Relaxed surfaces of Ta2CoAl3 (R-3m)

Miller indices refer to the conventional cell with roughly a = 5.1 Å, c = 11.7 Å. A slab's termination, or an adsorbate's site, needn't be the most stable one. Unless it was free, the lattice is the bulk crystal's, which may come from another functional.

A (01-15) slab (30 Al, 10 Co and 20 Ta atoms), relaxed in r2SCAN with the first 24 atoms held:
60
Lattice="5.0519 0 0 0 16.6064 0 0 0 24.558" pbc="T T F"
Al 0 5.454 10.83
Al 2.526 13.757 10.83
Ta 2.526 1.694 11.635
Ta 0 9.997 11.635
Co 0 3.223 11.876
Al 1.263 7.375 11.876
Al 3.789 7.375 11.876
Co 2.526 11.526 11.876
Al 1.263 15.678 11.876
Al 3.789 15.678 11.876
Ta 2.526 4.753 12.117
Ta 0 13.056 12.117
Al 0 0.993 12.923
Al 2.526 9.296 12.923
Ta 0 5.536 13.728
Ta 2.526 13.839 13.728
Al 1.263 2.914 13.969
Al 3.789 2.914 13.969
Co 2.526 7.065 13.969
Al 1.263 11.217 13.969
Al 3.789 11.217 13.969
Co 0 15.369 13.969
Ta 2.526 0.292 14.21
Ta 0 8.595 14.21
Ta 0 2.506 7.611
Ta 2.526 10.809 7.611
Al 1.274 7.792 7.657
Al 3.778 7.792 7.657
Al 1.252 16.095 7.657
Al 3.8 16.095 7.657
Co 2.526 4.059 7.789
Co 0 12.362 7.789
Ta 0 5.262 8.072
Ta 2.526 13.565 8.072
Al 2.526 1.594 8.586
Al 0 9.897 8.586
Ta 2.526 6.119 9.539
Ta 0 14.422 9.539
Al 1.267 3.492 9.841
Al 3.785 3.492 9.841
Co 0 7.743 9.801
Al 1.259 11.796 9.841
Al 3.793 11.796 9.841
Co 2.526 16.046 9.801
Ta 0 0.915 9.905
Ta 2.526 9.218 9.905
Al 2.526 4.893 15.032
Al 0 13.196 15.032
Ta 0 1.106 15.768
Ta 2.526 9.409 15.768
Co 2.526 2.742 16.082
Al 1.243 6.86 16.079
Al 3.809 6.86 16.079
Co 0 11.045 16.082
Al 1.283 15.163 16.079
Al 3.769 15.163 16.079
Ta 0 4.002 16.152
Ta 2.526 12.305 16.152
Al 2.526 0.67 17.036
Al 0 8.973 17.036

A (01-12) slab (18 Al, 6 Co and 12 Ta atoms), relaxed in r2SCAN with the first 12 atoms held:
36
Lattice="5.0519 0 0 0 9.855 0 0 0 24.5834" pbc="T T F"
Ta 2.526 3.897 10.976
Ta 2.526 8.825 10.976
Co 0 0.252 11.844
Al 0 2.716 11.844
Co 0 5.179 11.844
Al 0 7.643 11.844
Ta 2.526 1.534 12.712
Ta 2.526 6.462 12.712
Al 1.263 4.011 13.607
Al 3.789 4.011 13.607
Al 1.263 8.938 13.607
Al 3.789 8.938 13.607
Ta 0 1.539 7.712
Ta 0 6.466 7.712
Al 2.526 0.071 8.066
Al 2.526 4.999 8.066
Co 2.526 2.614 8.318
Co 2.526 7.542 8.318
Ta 0 3.889 9.19
Ta 0 8.816 9.19
Al 1.275 1.371 10.096
Al 3.777 1.371 10.096
Al 1.275 6.298 10.096
Al 3.777 6.298 10.096
Ta 0 1.555 14.505
Ta 0 6.482 14.505
Al 2.526 0.417 15.426
Co 2.526 2.893 15.433
Al 2.526 5.345 15.426
Co 2.526 7.821 15.433
Ta 0 4.08 16.108
Ta 0 9.008 16.108
Al 1.214 1.777 17.182
Al 3.837 1.777 17.182
Al 1.214 6.705 17.182
Al 3.837 6.705 17.182

A (11-20) slab (30 Al, 10 Co and 20 Ta atoms, net moment 0.9 μB), relaxed in r2SCAN:
60
Lattice="8.4616 0 0 -3.0162 8.2139 0 0 0 27.5297" pbc="T T F"
Al 6.216 0.267 7.467
Al -0.771 7.947 7.467
Al 1.368 2.045 8.51
Al 4.077 6.169 8.51
Co 0 0 8.614
Ta 4.215 1.459 8.9
Ta 6.995 2.478 8.924
Co 2.723 4.107 8.93
Ta -1.55 5.736 8.924
Ta 1.23 6.755 8.9
Al 0.553 4.119 9.832
Al 4.893 4.095 9.832
Al 2.041 0.041 9.984
Al 3.404 8.173 9.984
Co 4.231 0 11.228
Ta -0.034 1.57 11.235
Ta 2.739 2.573 11.218
Co -1.508 4.107 11.231
Ta 2.707 5.641 11.218
Ta 5.479 6.644 11.235
Al 5.587 2.052 11.28
Al -0.142 6.162 11.28
Al 2.106 0.01 12.509
Al 0.622 4.093 12.479
Al 4.824 4.121 12.479
Al 3.339 8.203 12.509
Co 0 0 13.765
Ta 4.2 1.562 13.765
Al 1.357 2.062 13.765
Ta 6.972 2.56 13.765
Co 2.723 4.107 13.765
Ta -1.527 5.654 13.765
Al 4.089 6.152 13.765
Ta 1.245 6.652 13.765
Al 2.106 0.01 15.02
Al 3.339 8.203 15.02
Al 0.622 4.093 15.051
Al 4.824 4.121 15.051
Al 5.587 2.052 16.249
Al -0.142 6.162 16.249
Co 4.231 0 16.302
Ta -0.034 1.57 16.294
Ta 2.739 2.573 16.312
Co -1.508 4.107 16.299
Ta 2.707 5.641 16.312
Ta 5.479 6.644 16.294
Al 2.041 0.041 17.546
Al 3.404 8.173 17.546
Al 0.553 4.119 17.698
Al 4.893 4.095 17.698
Ta 4.215 1.459 18.63
Ta 6.995 2.478 18.605
Co 2.723 4.107 18.6
Ta -1.55 5.736 18.605
Ta 1.23 6.755 18.63
Co 0 0 18.916
Al 1.368 2.045 19.019
Al 4.077 6.169 19.019
Al 6.216 0.267 20.063
Al -0.771 7.947 20.063
